Relaxed structures from a DFT study of these cases:
- an O vacancy with added NH near the interface of amorphous SiO2 on amorphous InGaZnO4
- an O vacancy near the interface of amorphous SiO2 on amorphous InGaZnO4

They can include metastable forms and reference structures, such as a clean host or a free molecule. Learned potentials proposed many of the starting structures, and made any amorphous part.

A periodic cell (Ga20HIn20NO149Si35Zn20), relaxed in r2SCAN:
246
Lattice="11 0 0 0 11 0 0 0 26.3236" pbc="T T T"
O 4.761 10.298 0.04
Si 9.318 10.08 0.109
O 7.626 9.975 0.176
O 9.772 0.553 0.428
O 6.73 1.896 0.415
O 1.549 7.486 0.511
Zn 8.848 2.149 0.61
O 4.646 3.754 0.568
Zn 0.455 5.79 0.581
Ga 6.282 0.16 0.723
O 2.166 2.513 0.721
O 2.112 10.441 0.801
In 5.41 5.802 0.929
O 9.55 6.031 0.987
O 6.654 7.47 1.15
O 9.998 9.042 1.182
In 8.64 7.569 1.915
Ga 0.918 8.723 1.903
Zn 2.999 3.892 1.972
In 1.892 1.011 2.188
O 9.044 3.249 2.174
O 1.063 4.743 2.188
O 6.051 10.787 2.484
O 4.305 5.417 2.674
Zn 4.611 9.382 2.7
O 2.704 8.463 2.831
Ga 10.687 3.628 2.858
O 10.95 7.479 3.08
O 0.73 10.255 3.125
O 5.999 2.866 3.151
O 0.446 2.029 3.319
O 3.507 10.935 3.319
O 3.133 2.543 3.423
Zn 7.856 2.51 3.466
O 8.164 8.558 3.682
Ga 5.556 4.529 3.789
Zn 3.66 7 3.751
O 7.018 5.649 3.915
Zn 0.8 5.917 3.904
Zn 7.407 10.301 3.854
In 5.032 1.221 3.98
O 8.557 0.844 4.211
O 5.135 8.228 4.25
Ga 2.239 9.855 4.152
O 10.353 4.542 4.494
In 10.637 0.622 4.648
In 9.969 8.191 4.79
O 2.417 6.131 4.922
Zn 6.837 7.421 4.881
Ga 2.544 2.219 5.152
O 6.166 10.912 5.262
O 1.746 0.564 5.373
O 4.762 4.602 5.449
In 8.395 4.954 5.388
O 7.282 3.168 5.562
O 2.64 9.012 5.704
O 10.591 9.854 5.76
O 4.255 1.908 5.875
O 8.61 6.968 5.86
Zn 5.041 9.327 5.949
O 0.201 7.018 6.102
In 7.913 1.254 6.331
O 10.099 1.873 6.304
O 1.849 3.561 6.259
Zn 10.858 3.667 6.314
Ga 3.142 4.98 6.279
Ga 1.898 7.536 6.537
Ga 5.624 3.53 6.734
O 6.243 7.967 6.911
In 1.981 10.486 7.239
O 9.455 4.783 7.291
O 3.004 6.378 7.439
O 8.183 10.528 7.442
Ga 9.998 6.644 7.495
O 4.259 10.166 7.536
Ga 4.49 0.989 7.597
O 6.127 1.838 7.583
O 6.599 4.936 7.63
Zn 10.042 9.842 7.631
O 3.991 3.875 7.89
Ga 7.527 8.86 7.872
O 2.735 1.264 8.136
O 1.601 8.623 8.201
Zn 10.343 1.669 8.332
Zn 5.716 6.619 8.349
O 9.218 8.146 8.281
Ga 2.378 3.02 8.437
O 0.314 0.006 8.464
O 8.472 2.248 8.451
Ga 7.935 4.049 8.603
O 0.547 3.253 8.77
O 0.344 6.192 8.782
Ga 6.806 1.489 9.368
In 2.308 6.933 9.423
O 4.405 7.658 9.405
Ga 10.752 4.707 9.63
O 6.863 9.158 9.576
O 5.025 0.73 9.667
In 4.768 9.626 9.671
O 6.561 3.32 9.908
Zn 4.748 4.12 9.882
O 8.927 4.899 9.92
Zn 0.938 9.658 9.985
O 3.05 2.985 10.253
O 6.399 6.25 10.411
N 3.541 5.582 10.573
O 2.87 10.123 10.744
O 7.647 0.715 10.816
In 8.379 9.67 10.884
O 10.334 10.38 10.87
In 3.277 1.097 11.01
O 1.389 8.032 11.107
Ga 7.976 5.875 11.226
O 0.424 4.939 11.348
Ga 4.845 6.785 11.257
O 9.732 2.525 11.443
H 3.111 5.204 11.405
Zn 1.816 3.629 11.59
O 9.034 7.308 11.679
In 7.676 2.642 11.773
Ga 10.578 0.937 11.851
O 1.296 1.68 11.974
O 4.789 8.514 12.035
O 5.67 2.496 12.354
In 0.179 6.904 12.369
O 7.67 4.62 12.571
Zn 10.262 3.93 12.667
In 2.717 8.906 12.72
O 7.608 9.508 12.816
O 3.589 1.114 13.12
O 4.596 5.679 13.117
O 9.951 0.087 13.43
O 2.44 4.107 13.41
O 2.203 6.82 13.378
Zn 8.553 7.928 13.542
Ga 5.782 9.198 13.514
Si 5.108 1.538 13.573
O 5.936 0.135 13.663
Zn 7.921 0.222 13.742
O 10.198 5.566 13.698
O 10.441 8.412 13.713
O 1.396 10.195 13.734
In 5.984 4.232 13.91
Si 3.12 5.552 13.864
O 8.205 2.117 14.028
In 1.881 2.028 14.075
O 10.832 2.723 14.134
Si 10.867 9.91 14.146
O 6.703 7.762 14.377
O 4.099 9.199 14.505
O 5.139 2.539 14.812
Si 9.455 2.564 14.995
Si 9.752 5.482 15.251
O 6.384 5.321 15.547
O 3.378 5.555 15.47
O 8.673 6.681 15.513
O 9.079 4.045 15.559
Si 7.017 6.758 15.635
O 10.413 10.057 15.714
O 2.076 2.063 16.049
Si 4.057 9.697 16.066
O 9.727 1.563 16.231
O 0.063 5.673 16.155
O 5.397 10.576 16.273
O 2.754 10.558 16.455
O 7.915 10.76 16.456
Si 9.519 0.015 16.656
Si 3.587 5.085 17.007
O 6.609 7.465 17.025
O 4.416 3.724 17.09
O 4.168 8.48 17.111
Si 6.528 0.166 17.241
Si 2.477 1.004 17.171
O 6.332 1.764 17.407
O 2.102 4.92 17.663
Si 0.596 5.501 17.657
O 4.441 6.113 17.934
Si 5.223 7.515 17.866
O 3.808 1.398 18.027
Si 4.985 2.509 17.956
O 9.924 10.759 18.189
O 1.291 0.881 18.262
O 0.586 6.995 18.292
O 10.59 4.552 18.507
O 6.482 10.506 18.72
Si 10.921 0.695 19.067
O 10.089 2.066 19.286
O 5.703 8.067 19.324
O 5.381 3.069 19.433
O 2.615 8.115 19.613
Si 1.175 7.379 19.732
Si 10.344 3.575 19.771
Si 5.87 9.591 19.898
O 4.352 9.975 20.341
O 3.126 3.966 20.427
O 0.245 0.023 20.49
O 0.181 8.385 20.516
O 1.378 6.02 20.571
O 0.656 3.514 20.7
Si 4.709 3.833 20.672
O 9.111 4.105 20.703
O 5.243 5.355 20.861
Si 3.342 8.836 20.876
Si 1.793 4.56 21.093
O 6.737 9.751 21.245
Si 0.612 9.716 21.349
O 2.188 9.595 21.716
O 4.058 7.667 21.76
O 4.965 3.004 22.036
Si 5.019 6.403 22.072
Si 8.825 3.952 22.288
O 6.493 6.945 22.405
O 7.544 3.015 22.542
O 1.948 4.705 22.688
O 10.842 9.794 22.745
Si 6.76 10.346 22.772
O 6.078 0.813 22.861
O 8.908 8.022 22.852
Si 6.111 2.411 23.001
O 10.163 3.41 23.01
O 8.541 5.394 23.038
O 8.341 10.59 23.093
Si 7.854 6.87 23.228
O 4.393 5.565 23.341
Si 9.438 9.458 23.421
O 6.097 9.345 23.831
Si 2.939 5.057 23.898
O 5.778 2.861 24.525
Si 10.577 3.429 24.582
O 2.371 6.343 24.722
O 0.75 2.346 24.816
O 2.985 3.694 24.789
O 7.569 6.915 24.834
O 9.691 9.406 25.006
O 3.003 0.924 25.117
O 2.838 9.083 25.069
O 10.911 4.923 25.171
O 9.143 3.159 25.334
Si 2.259 2.368 25.427
In 8.708 5.259 25.632
In 6.188 8.453 25.644
Si 2.755 7.574 25.707
Si 3.159 10.475 25.887
Si 5.95 3.209 26.095
O 4.308 7.282 26.193
O 6.88 4.548 26.311

A periodic cell (Ga20HIn20NO149Si35Zn20, charge +1, net moment 1 μB), relaxed in r2SCAN:
246
Lattice="11 0 0 0 11 0 0 0 26.3236" pbc="T T T"
Si 9.332 10.096 0.112
O 4.755 10.298 0.075
O 7.639 9.982 0.184
O 6.736 1.903 0.428
O 9.783 0.561 0.476
O 1.561 7.485 0.522
Zn 8.856 2.159 0.605
O 4.653 3.759 0.58
Zn 0.462 5.795 0.569
Ga 6.29 0.164 0.73
O 2.16 2.512 0.727
O 2.103 10.426 0.817
In 5.419 5.811 0.921
O 9.558 6.035 0.992
O 6.65 7.487 1.162
O 10.016 9.043 1.173
In 8.642 7.582 1.9
Ga 0.926 8.745 1.889
Zn 3.024 3.888 1.956
In 1.898 1.014 2.19
O 9.08 3.25 2.181
O 1.086 4.754 2.189
O 6.056 10.799 2.497
O 4.324 5.428 2.681
Zn 4.615 9.396 2.691
O 2.717 8.473 2.841
Ga 10.716 3.638 2.866
O 10.973 7.505 3.096
O 0.734 10.269 3.144
O 6.024 2.869 3.176
O 3.509 10.945 3.34
O 0.494 2.057 3.365
Zn 7.878 2.512 3.45
O 3.168 2.555 3.426
Zn 3.679 7.007 3.737
O 8.172 8.565 3.678
Ga 5.581 4.54 3.784
O 7.043 5.659 3.912
Zn 0.834 5.936 3.865
Zn 7.418 10.309 3.852
In 5.042 1.226 3.994
O 8.562 0.857 4.222
Ga 2.246 9.852 4.156
O 5.14 8.245 4.266
O 10.387 4.566 4.504
In 10.644 0.631 4.65
In 9.97 8.2 4.795
O 2.425 6.166 4.941
Zn 6.843 7.43 4.865
Ga 2.545 2.22 5.134
O 6.187 10.919 5.282
O 1.742 0.575 5.405
O 4.791 4.618 5.449
In 8.43 4.976 5.377
O 7.306 3.202 5.596
O 2.611 9.029 5.73
O 10.527 9.879 5.782
O 4.24 1.889 5.896
O 8.597 6.992 5.879
Zn 5.06 9.338 5.953
O 0.184 7.044 6.142
In 7.923 1.265 6.331
O 10.109 1.897 6.3
O 1.885 3.563 6.279
Zn 10.879 3.689 6.314
Ga 3.175 4.997 6.271
Ga 1.894 7.527 6.512
Ga 5.668 3.556 6.737
O 6.222 7.968 6.951
O 9.47 4.812 7.312
In 1.985 10.511 7.255
O 2.942 6.361 7.465
Ga 9.985 6.674 7.528
O 4.253 10.155 7.55
O 8.134 10.573 7.533
Ga 4.516 0.983 7.608
O 6.138 1.859 7.587
O 6.615 4.951 7.686
Zn 10.009 9.894 7.653
O 4.034 3.918 7.871
Ga 7.516 8.871 7.882
O 2.769 1.272 8.234
Zn 10.368 1.704 8.318
O 9.209 8.18 8.31
O 1.608 8.651 8.252
O 8.5 2.254 8.448
Ga 2.406 3.062 8.37
Zn 5.748 6.619 8.396
O 0.317 0.036 8.471
Ga 7.981 4.052 8.603
O 0.578 3.293 8.72
O 0.308 6.255 8.872
Ga 6.843 1.468 9.358
In 2.283 6.963 9.421
O 4.374 7.575 9.462
Ga 10.789 4.692 9.645
O 6.826 9.073 9.601
O 5.062 0.699 9.658
In 4.765 9.588 9.661
Zn 4.845 4.174 9.823
O 6.618 3.306 9.916
O 8.964 4.888 9.951
Zn 0.94 9.633 9.952
O 3.12 3.077 10.197
O 6.387 6.205 10.473
N 3.563 5.61 10.628
O 2.87 10.132 10.676
O 7.71 0.678 10.793
In 3.202 1.153 10.847
In 8.35 9.617 10.898
O 10.338 10.251 10.867
O 0.536 4.984 11.333
Ga 7.976 5.814 11.258
O 1.502 8.012 11.256
O 9.802 2.506 11.392
Ga 4.892 6.717 11.422
Zn 2.312 4.201 11.489
In 7.761 2.621 11.744
O 8.97 7.308 11.693
Ga 10.587 0.874 11.758
O 1.307 1.544 11.883
O 4.777 8.495 12.072
O 5.756 2.422 12.345
In 0.019 6.961 12.257
H 2.501 6.681 12.374
Zn 10.55 3.842 12.617
O 7.718 4.575 12.596
In 2.784 9.264 12.688
O 7.613 9.458 12.849
O 3.638 0.941 12.959
O 4.727 5.538 13.141
O 2.365 6.658 13.34
O 9.916 0.083 13.374
O 2.558 3.992 13.403
Si 5.107 1.454 13.501
O 10.307 5.532 13.642
Zn 8.548 7.923 13.619
Ga 5.784 9.167 13.555
O 5.957 0.076 13.692
O 10.476 8.431 13.695
Zn 7.918 0.212 13.751
O 1.367 10.319 13.802
In 1.878 1.828 13.937
Si 3.292 5.359 13.921
O 8.196 2.127 14.017
In 6.154 4.046 13.978
O 10.869 2.659 14.114
Si 10.828 9.945 14.142
O 6.63 7.715 14.409
O 4.051 9.219 14.502
O 5.051 2.448 14.751
Si 9.479 2.553 14.957
Si 9.802 5.472 15.178
O 8.675 6.661 15.374
O 9.118 4.046 15.493
O 3.41 5.54 15.503
O 6.418 5.24 15.564
Si 7.015 6.694 15.63
O 10.345 10.058 15.693
O 2.149 1.943 15.905
O 0.061 5.692 16.143
Si 4.037 9.65 16.093
O 9.708 1.566 16.21
O 5.365 10.546 16.29
O 7.882 10.767 16.444
O 2.721 10.455 16.538
Si 9.481 0.028 16.657
Si 2.459 0.967 17.125
O 4.393 3.683 17.08
Si 3.59 5.057 17.054
O 6.665 7.364 17.052
O 4.22 8.38 17.058
Si 6.499 0.153 17.246
O 6.295 1.75 17.401
O 2.088 4.919 17.659
Si 0.579 5.502 17.653
Si 5.266 7.457 17.877
O 3.767 1.37 18.015
Si 4.947 2.475 17.969
O 4.467 6.062 17.975
O 1.225 0.955 18.166
O 9.897 10.771 18.183
O 0.57 6.993 18.288
O 10.574 4.543 18.49
O 6.478 10.497 18.724
Si 10.907 0.718 19.042
O 10.058 2.072 19.297
O 5.727 8.053 19.318
O 5.34 3.044 19.44
O 2.603 8.094 19.605
Si 1.152 7.381 19.731
Si 10.331 3.581 19.771
Si 5.869 9.578 19.901
O 4.343 9.949 20.321
O 0.302 0.035 20.44
O 3.121 4.013 20.43
O 0.163 8.404 20.496
O 1.332 6.028 20.584
O 0.653 3.515 20.686
Si 4.698 3.833 20.681
O 9.108 4.126 20.707
O 5.276 5.341 20.871
Si 3.334 8.815 20.867
Si 1.775 4.572 21.099
Si 0.614 9.731 21.326
O 6.724 9.748 21.254
O 4.059 7.648 21.746
O 2.183 9.574 21.712
O 4.942 3.003 22.046
Si 5.027 6.394 22.075
Si 8.817 3.965 22.291
O 6.491 6.953 22.425
O 7.527 3.037 22.54
O 1.933 4.703 22.696
O 10.823 9.838 22.708
Si 6.747 10.355 22.777
O 6.067 0.822 22.859
O 8.91 8.039 22.867
Si 6.1 2.42 23.003
O 10.155 3.412 23.008
O 8.545 5.405 23.053
O 8.325 10.603 23.099
Si 7.859 6.884 23.239
O 4.387 5.558 23.339
Si 9.439 9.486 23.414
O 6.08 9.362 23.843
Si 2.934 5.052 23.899
O 5.776 2.864 24.533
Si 10.575 3.429 24.577
O 2.371 6.337 24.731
O 0.745 2.342 24.819
O 2.981 3.691 24.796
O 7.577 6.929 24.848
O 9.715 9.454 24.998
O 2.997 0.917 25.137
O 2.84 9.082 25.079
O 10.912 4.921 25.172
O 9.14 3.163 25.331
Si 2.252 2.365 25.43
In 8.715 5.265 25.63
In 6.192 8.46 25.644
Si 2.761 7.571 25.709
Si 3.157 10.469 25.901
Si 5.955 3.212 26.1
O 4.315 7.283 26.192
O 6.886 4.551 26.318

A periodic cell (Ga20HIn20NO149Si35Zn20, charge +2), relaxed in r2SCAN:
246
Lattice="11 0 0 0 11 0 0 0 26.3236" pbc="T T T"
Si 9.323 10.096 0.101
O 4.74 10.286 0.082
O 7.631 9.979 0.205
O 9.796 0.558 0.441
O 6.726 1.891 0.43
Zn 8.844 2.138 0.529
Zn 0.463 5.796 0.516
O 1.556 7.486 0.524
O 4.65 3.751 0.583
Ga 6.269 0.155 0.74
O 2.152 2.509 0.724
O 2.091 10.417 0.837
In 5.404 5.8 0.907
O 9.56 6.035 0.956
O 6.622 7.484 1.143
O 10.015 9.058 1.174
In 8.624 7.584 1.824
Zn 3.004 3.874 1.949
Ga 0.913 8.756 1.872
O 9.05 3.253 2.094
O 1.067 4.745 2.148
In 1.9 1.021 2.191
O 6.022 10.794 2.51
O 4.269 5.423 2.659
Zn 4.595 9.396 2.694
Ga 10.68 3.629 2.79
O 2.709 8.482 2.843
O 10.959 7.533 3.089
O 5.954 2.839 3.155
O 0.71 10.26 3.177
O 0.459 2.052 3.319
Zn 7.815 2.499 3.309
O 3.147 2.538 3.449
O 3.496 10.948 3.376
O 8.114 8.539 3.605
Zn 3.657 6.996 3.709
Ga 5.497 4.504 3.768
O 6.966 5.62 3.841
Zn 0.793 5.931 3.781
Zn 7.427 10.309 3.813
O 8.511 0.896 4.138
In 5.026 1.213 4.054
Ga 2.237 9.852 4.158
O 5.1 8.244 4.305
O 10.306 4.598 4.395
In 10.597 0.626 4.588
Zn 6.812 7.408 4.737
In 9.891 8.218 4.748
O 2.364 6.184 4.918
Ga 2.496 2.194 5.151
In 8.338 4.904 5.287
O 6.226 10.899 5.309
O 4.731 4.615 5.44
O 1.674 0.551 5.456
O 7.209 3.153 5.571
O 2.571 9.048 5.743
O 10.008 9.984 5.746
O 8.515 6.931 5.808
O 4.175 1.833 5.978
Zn 5.082 9.348 5.998
O 1.767 3.586 6.134
Zn 10.82 3.715 6.146
O 0.102 7.136 6.12
O 10.081 1.916 6.205
In 7.912 1.227 6.271
Ga 3.078 4.944 6.26
Ga 1.863 7.49 6.359
Ga 5.578 3.489 6.727
O 6.176 8.003 7.046
O 9.388 4.749 7.209
In 2.058 10.525 7.307
O 2.863 6.384 7.44
Ga 9.805 6.644 7.39
O 6.146 1.857 7.606
O 4.229 10.139 7.619
O 6.557 4.857 7.684
Zn 9.961 9.921 7.675
Ga 4.562 0.953 7.751
O 3.921 3.982 7.783
O 7.885 10.708 7.875
Ga 7.441 8.876 8.048
Zn 5.548 6.436 8.08
Zn 10.501 1.775 8.177
O 9.161 8.208 8.221
O 1.518 8.698 8.252
O 0.321 0.06 8.393
O 8.615 2.213 8.365
O 2.844 1.31 8.515
Ga 2.545 3.139 8.62
Ga 7.949 3.954 8.558
O 0.075 6.135 8.742
O 0.703 3.273 8.876
Ga 7.13 1.173 9.206
In 1.857 6.919 9.259
O 4.49 7.46 9.375
O 5.188 0.608 9.713
Ga 10.688 4.614 9.667
O 6.883 8.886 9.822
O 6.827 3.051 9.913
O 8.876 4.898 9.887
In 4.866 9.52 9.852
Zn 0.954 9.669 9.966
O 3.352 3.275 10.424
N 3.678 6.767 10.39
Zn 5.24 3.811 10.64
O 7.8 0.533 10.833
In 3.28 1.117 10.826
O 6.199 5.679 10.844
O 2.969 10.055 10.812
H 3.211 7.546 10.867
O 10.386 10.324 10.855
O 1.337 8.054 11.127
In 8.457 9.51 11.074
O 9.833 2.541 11.337
O 0.474 4.98 11.319
Ga 7.992 5.73 11.306
Ga 10.633 0.933 11.738
In 7.802 2.436 11.729
Zn 1.913 3.728 11.659
O 8.928 7.258 11.74
O 1.361 1.705 11.817
Ga 4.998 6.612 11.845
O 4.908 8.467 12.1
O 5.746 2.573 12.322
In 0.264 6.894 12.425
Zn 10.213 3.955 12.649
O 7.964 4.424 12.649
In 2.742 9.008 12.795
O 3.612 1.145 12.964
O 7.718 9.466 13.067
O 4.625 5.409 13.187
O 2.36 6.791 13.296
O 9.964 0.148 13.356
O 5.961 0.142 13.501
Si 5.106 1.523 13.47
O 2.374 4.071 13.503
Ga 5.842 9.211 13.586
O 10.305 5.592 13.724
Zn 8.624 7.841 13.661
O 10.527 8.468 13.658
O 1.407 10.349 13.743
Zn 7.936 0.203 13.95
Si 3.124 5.463 13.927
In 1.853 1.887 14
O 8.173 2.128 14.105
O 10.824 2.706 14.062
In 6.356 3.975 14.102
Si 10.864 9.987 14.104
O 6.554 7.595 14.321
O 4.105 9.245 14.5
O 5.178 2.425 14.777
Si 9.5 2.576 14.994
Si 9.799 5.507 15.258
O 8.655 6.692 15.41
O 9.114 4.068 15.528
O 3.369 5.605 15.511
O 6.435 5.234 15.628
Si 6.98 6.712 15.626
O 10.375 10.091 15.659
O 2.09 2.017 15.966
Si 4.069 9.707 16.085
O 9.786 1.594 16.232
O 0.059 5.737 16.197
O 5.427 10.58 16.219
O 7.919 10.837 16.386
O 2.756 10.54 16.471
Si 9.532 0.049 16.651
Si 3.58 5.093 17.041
O 6.621 7.447 17.003
Si 2.463 1.008 17.147
O 4.401 3.722 17.059
O 4.207 8.477 17.1
Si 6.526 0.194 17.223
O 6.312 1.785 17.392
O 2.095 4.926 17.683
Si 0.594 5.525 17.703
O 4.46 6.111 17.949
Si 5.246 7.51 17.878
O 3.79 1.406 18.004
Si 4.963 2.522 17.96
O 1.256 0.915 18.211
O 9.913 10.767 18.175
O 0.59 7.015 18.328
O 10.571 4.559 18.502
O 6.5 10.502 18.68
Si 10.912 0.713 19.061
O 10.067 2.075 19.276
O 5.747 8.074 19.315
O 5.36 3.09 19.426
O 2.627 8.12 19.629
Si 10.326 3.582 19.772
Si 1.185 7.393 19.77
Si 5.892 9.603 19.886
O 4.37 9.983 20.306
O 3.115 3.971 20.424
O 0.262 0.036 20.47
O 0.195 8.403 20.548
O 1.377 6.025 20.594
O 0.646 3.518 20.684
Si 4.696 3.851 20.677
O 9.093 4.121 20.694
O 5.225 5.375 20.86
Si 3.357 8.862 20.88
Si 1.783 4.556 21.101
O 6.754 9.774 21.231
Si 0.629 9.746 21.359
O 2.209 9.637 21.713
O 4.076 7.701 21.771
O 4.96 3.023 22.038
Si 5.016 6.419 22.079
Si 8.819 3.967 22.282
O 6.495 6.947 22.413
O 7.535 3.04 22.548
O 1.939 4.68 22.697
O 10.849 9.834 22.749
O 6.075 0.828 22.842
O 8.911 8.043 22.846
Si 6.765 10.367 22.763
Si 6.106 2.424 22.998
O 10.169 3.414 22.976
O 8.553 5.407 23.049
O 8.343 10.612 23.09
Si 7.863 6.887 23.226
O 4.377 5.58 23.343
Si 9.442 9.48 23.412
O 6.096 9.371 23.826
Si 2.932 5.05 23.9
O 5.77 2.852 24.531
Si 10.579 3.425 24.546
O 2.35 6.33 24.732
O 0.746 2.34 24.806
O 2.985 3.691 24.802
O 7.577 6.933 24.836
O 9.683 9.42 25.001
O 2.987 0.91 25.148
O 10.908 4.914 25.146
O 2.821 9.082 25.081
O 9.132 3.159 25.279
Si 2.249 2.364 25.425
In 8.706 5.251 25.599
In 6.178 8.457 25.621
Si 2.75 7.566 25.703
Si 3.142 10.462 25.908
Si 5.949 3.204 26.095
O 4.304 7.277 26.177
O 6.881 4.543 26.31

A periodic cell (Ga20HIn20NO149Si35Zn20, charge +2), relaxed in r2SCAN:
246
Lattice="11 0 0 0 11 0 0 0 26.3236" pbc="T T T"
Si 9.327 10.102 0.102
O 4.739 10.287 0.125
O 7.635 9.97 0.188
O 6.732 1.898 0.429
O 9.768 0.566 0.487
Zn 0.463 5.803 0.532
O 1.566 7.485 0.518
Zn 8.846 2.166 0.594
O 4.658 3.754 0.59
Ga 6.293 0.159 0.738
O 2.179 2.508 0.742
O 2.08 10.41 0.84
In 5.412 5.804 0.897
O 9.557 6.047 0.97
O 6.611 7.502 1.163
O 10.021 9.057 1.17
In 8.616 7.596 1.84
Ga 0.939 8.77 1.853
Zn 3.042 3.878 1.963
In 1.938 1.022 2.206
O 9.083 3.277 2.16
O 1.102 4.754 2.155
O 6.09 10.802 2.517
O 4.337 5.423 2.683
Zn 4.67 9.388 2.675
Ga 10.734 3.636 2.825
O 2.782 8.475 2.817
O 0.023 7.538 3.088
O 6.022 2.853 3.187
O 0.76 10.253 3.188
O 0.492 2.046 3.32
Zn 7.886 2.534 3.424
O 3.551 10.954 3.352
O 3.178 2.561 3.475
O 8.166 8.545 3.638
Zn 3.721 7.006 3.716
Ga 5.586 4.529 3.779
Zn 0.861 5.946 3.788
Zn 7.491 10.319 3.827
O 7.047 5.646 3.911
In 5.086 1.21 4.045
Ga 2.306 9.826 4.125
O 8.585 0.898 4.198
O 5.166 8.248 4.303
O 10.424 4.579 4.464
In 10.678 0.632 4.624
Zn 6.874 7.423 4.844
In 9.966 8.228 4.75
O 2.437 6.161 4.918
Ga 2.595 2.203 5.191
In 8.457 4.951 5.343
O 6.287 10.902 5.31
O 1.745 0.578 5.454
O 4.818 4.591 5.461
O 7.347 3.178 5.584
O 2.615 9.047 5.721
O 10.117 9.979 5.77
O 8.617 6.967 5.852
O 4.277 1.854 5.967
Zn 5.13 9.346 5.985
O 0.184 7.136 6.114
Zn 10.937 3.725 6.238
In 7.984 1.226 6.307
O 10.191 1.921 6.265
O 1.936 3.568 6.323
Ga 3.208 4.993 6.263
Ga 1.929 7.499 6.392
Ga 5.711 3.515 6.733
O 6.264 7.97 7.002
O 9.521 4.793 7.266
In 2.114 10.529 7.285
O 3.009 6.412 7.41
Ga 9.965 6.692 7.468
O 6.22 1.859 7.591
O 4.289 10.14 7.573
Ga 4.623 0.953 7.736
O 6.653 4.896 7.707
Zn 9.985 9.941 7.691
O 4.108 3.979 7.937
O 7.969 10.703 7.87
Ga 7.492 8.88 8.022
O 1.594 8.706 8.237
Zn 10.539 1.767 8.255
Zn 5.653 6.533 8.293
O 9.22 8.223 8.271
O 0.373 0.046 8.42
O 2.864 1.302 8.377
O 8.664 2.216 8.379
Ga 2.52 3.114 8.459
Ga 8.053 3.977 8.574
O 0.696 3.31 8.838
O 0.305 6.244 8.772
Ga 7.14 1.209 9.24
In 2.231 7.034 9.312
O 4.404 7.511 9.462
Ga 10.78 4.737 9.631
O 5.211 0.608 9.67
O 6.863 8.886 9.764
In 4.81 9.521 9.82
O 6.848 3.08 9.892
Zn 5.141 3.926 9.883
O 8.941 4.948 9.891
Zn 0.941 9.675 9.944
O 3.345 3.159 10.295
O 6.119 5.755 10.514
O 2.889 10.115 10.725
O 10.354 10.316 10.809
O 7.812 0.558 10.854
In 3.235 1.139 10.855
N 3.029 5.87 10.894
In 8.431 9.477 11.023
O 1.318 8.086 11.13
Ga 7.873 5.742 11.227
O 9.758 2.507 11.392
O 0.43 4.946 11.361
Ga 4.739 6.638 11.385
Zn 2.223 4.114 11.51
H 2.507 6.34 11.644
O 8.858 7.247 11.694
Ga 10.606 0.904 11.774
O 1.31 1.689 11.828
In 7.716 2.512 11.804
O 4.769 8.445 12.026
O 5.683 2.467 12.312
In 0.109 6.909 12.376
Zn 10.394 3.867 12.621
O 7.673 4.525 12.596
In 2.691 8.979 12.739
O 7.601 9.428 12.949
O 3.571 1.059 12.979
O 4.561 5.637 13.133
O 9.9 0.068 13.334
O 2.398 4.14 13.447
O 2.179 6.845 13.401
Si 5.066 1.476 13.486
Ga 5.742 9.139 13.54
O 5.901 0.085 13.591
Zn 8.49 7.816 13.642
O 10.206 5.515 13.671
O 10.381 8.415 13.654
O 1.333 10.234 13.71
Zn 7.881 0.155 13.847
In 1.873 1.993 13.932
In 5.985 4.153 13.907
Si 3.089 5.571 13.927
O 8.167 2.061 14.029
O 10.803 2.662 14.076
Si 10.801 9.918 14.101
O 6.562 7.643 14.382
O 4.048 9.19 14.489
O 5.056 2.476 14.732
Si 9.435 2.526 14.966
Si 9.735 5.441 15.223
O 8.611 6.632 15.414
O 9.065 4.007 15.518
O 3.365 5.609 15.51
O 6.363 5.207 15.562
Si 6.944 6.667 15.639
O 10.322 10.037 15.656
O 2.092 2.002 15.909
Si 4.023 9.667 16.069
O 9.722 1.542 16.203
O 0.008 5.677 16.156
O 5.362 10.558 16.235
O 7.866 10.778 16.405
O 2.71 10.505 16.459
Si 9.476 0.003 16.639
Si 3.544 5.078 17.04
O 6.593 7.363 17.041
Si 2.432 0.99 17.1
O 4.371 3.712 17.052
O 4.179 8.435 17.083
Si 6.478 0.162 17.22
O 6.269 1.758 17.372
O 2.049 4.891 17.648
Si 0.547 5.489 17.664
Si 4.928 2.501 17.941
Si 5.206 7.476 17.887
O 3.744 1.394 17.977
O 4.4 6.087 17.98
O 1.201 0.938 18.138
O 9.88 10.746 18.165
O 0.556 6.98 18.295
O 10.54 4.533 18.497
O 6.447 10.495 18.691
Si 10.886 0.701 19.025
O 10.038 2.054 19.285
O 5.7 8.06 19.32
O 5.322 3.06 19.413
O 2.588 8.086 19.614
Si 1.139 7.367 19.74
Si 10.31 3.562 19.773
Si 5.844 9.59 19.889
O 4.319 9.96 20.313
O 0.295 0.02 20.417
O 3.104 3.999 20.424
O 0.149 8.389 20.505
O 1.318 6.012 20.591
O 0.636 3.496 20.68
Si 4.685 3.84 20.665
O 9.091 4.108 20.714
O 5.25 5.352 20.856
Si 3.319 8.819 20.87
Si 1.758 4.553 21.096
O 6.705 9.762 21.238
Si 0.599 9.724 21.32
O 2.166 9.573 21.716
O 4.055 7.662 21.753
O 4.945 3.013 22.03
Si 5.012 6.397 22.068
Si 8.812 3.954 22.299
O 6.483 6.941 22.426
O 7.524 3.03 22.562
O 1.92 4.674 22.696
O 10.8 9.851 22.696
Si 6.722 10.357 22.766
O 6.045 0.824 22.852
O 8.899 8.036 22.869
Si 6.087 2.42 22.997
O 10.156 3.401 23.008
O 8.543 5.397 23.07
O 8.298 10.598 23.103
Si 7.85 6.878 23.237
O 4.371 5.557 23.331
Si 9.422 9.488 23.406
O 6.044 9.37 23.834
Si 2.923 5.043 23.891
O 5.755 2.855 24.532
Si 10.578 3.419 24.573
O 2.351 6.331 24.721
O 0.746 2.336 24.84
O 2.978 3.691 24.807
O 7.566 6.931 24.849
O 9.711 9.463 24.992
O 2.835 9.083 25.087
O 2.994 0.908 25.165
O 10.909 4.915 25.162
O 9.14 3.158 25.326
Si 2.256 2.364 25.441
In 8.713 5.259 25.606
In 6.172 8.457 25.623
Si 2.756 7.562 25.693
Si 3.147 10.459 25.922
Si 5.952 3.205 26.093
O 4.31 7.268 26.166
O 6.886 4.545 26.308
